Relaxed crystal structures

Ge2Se3 (Pnma), relaxed in r2SCAN+rVV10:
{"group": "Pnma", "cell": {"a": 9.109, "b": 3.67, "c": 14.153}, "sites": [["Ge", "4c", 0.0496, 0.25, 0.1597], ["Ge", "4c", 0.154, 0.25, 0.5512], ["Se", "4c", 0.0242, 0.25, 0.3923], ["Se", "4c", 0.1706, 0.25, 0.9938], ["Se", "4c", 0.2724, 0.25, 0.7116]]}

Si2S3 (Pnma), relaxed in r2SCAN+rVV10:
{"group": "Pnma", "cell": {"a": 8.728, "b": 3.31, "c": 13.579}, "sites": [["Si", "4c", 0.0787, 0.25, 0.1622], ["Si", "4c", 0.1435, 0.25, 0.5533], ["S", "4c", 0.028, 0.25, 0.4005], ["S", "4c", 0.1892, 0.25, 1.0041], ["S", "4c", 0.2512, 0.25, 0.7067]]}

Si2Se3 (Pnma), relaxed in r2SCAN+rVV10:
{"group": "Pnma", "cell": {"a": 9.134, "b": 3.517, "c": 14.106}, "sites": [["Si", "4c", 0.0717, 0.25, 0.1615], ["Si", "4c", 0.1466, 0.25, 0.5528], ["Se", "4c", 0.0273, 0.25, 0.3966], ["Se", "4c", 0.1829, 0.25, 0.9996], ["Se", "4c", 0.2564, 0.25, 0.7105]]}
